Computed properties of BaSr2Al3Sn3H3 (R3)

BaSr2Al3Sn3H3 was modelled from BaInSnH (P3m1; itself a constructed crystal) by replacing 66.7% of the Ba by Sr in an ordered pattern, then replacing In by Al.

We optimised the atoms and lattice with plane-wave r2SCAN in our DFT code, keeping the symmetry. We then ran the hybrid HSE06 (VASP) on the result. For comparison we relaxed it with PBEsol (our DFT code).

Computing times, on virtual CPUs of a shared AMD EPYC server
Method | k-points | One run
r2SCAN (our DFT code) | 5×5×5 | 73 s on 1 CPU
r2SCAN (VASP) | 5×5×5 | not given
PBEsol (our DFT code) | 5×5×5 | 34 s on 1 CPU
MS0 (VASP) | 5×5×5 | not given
rSCAN (VASP) | 5×5×5 | not given
HSE06 (VASP) | 3×3×3 | not given
One run is the wall time to compute the 12-atom cell from scratch, at fixed geometry with those k-points, plus any analysis of its bands, orbitals and charges, which differs between methods.

The crystal is trigonal (R3). Its primitive cell in extended XYZ format, in Å:
12
Lattice="-2.2647 -3.9226 -5.2135 2.2647 -3.9226 5.2135 -4.5295 0 5.2135" pbc="T T T"
H 0.052 -5.29 0.518
H -4.607 -5.245 0.518
H -2.239 -1.233 0.518
Al 0.022 -5.26 2.237
Al -4.566 -5.235 2.237
Al -2.25 -1.273 2.237
Sn -4.491 -2.609 2.873
Sn -2.289 -6.508 2.873
Sn -0.014 -2.651 2.873
Sr -2.265 -3.923 10.421
Sr -2.265 -3.923 5.225
Ba -2.265 -3.923 -0.006

Ba has 3 H at 2.74 Å; Sr has 3 H at 2.61 to 2.65 Å.

Property | Method and value
Band gap (eV) | r2SCAN gives 0.86, HSE06 gives 1.02, PBEsol gives 0.66
Formation energy (eV/atom) | r2SCAN gives −0.571, PBEsol gives −0.511
Volume per atom (Å³) | r2SCAN gives 23.16, PBEsol gives 22.15
Bulk modulus (GPa) | PBEsol gives 43
Harmonic-mean electron mass (m_e) | r2SCAN gives 0.296, PBEsol gives 0.315
Harmonic-mean hole mass (m_e) | r2SCAN gives 0.19, PBEsol gives 0.68

In r2SCAN the gap is indirect; the valence edge is mainly Sn p.

At 0 K, PBEsol finds no imaginary vibration at the zone centre.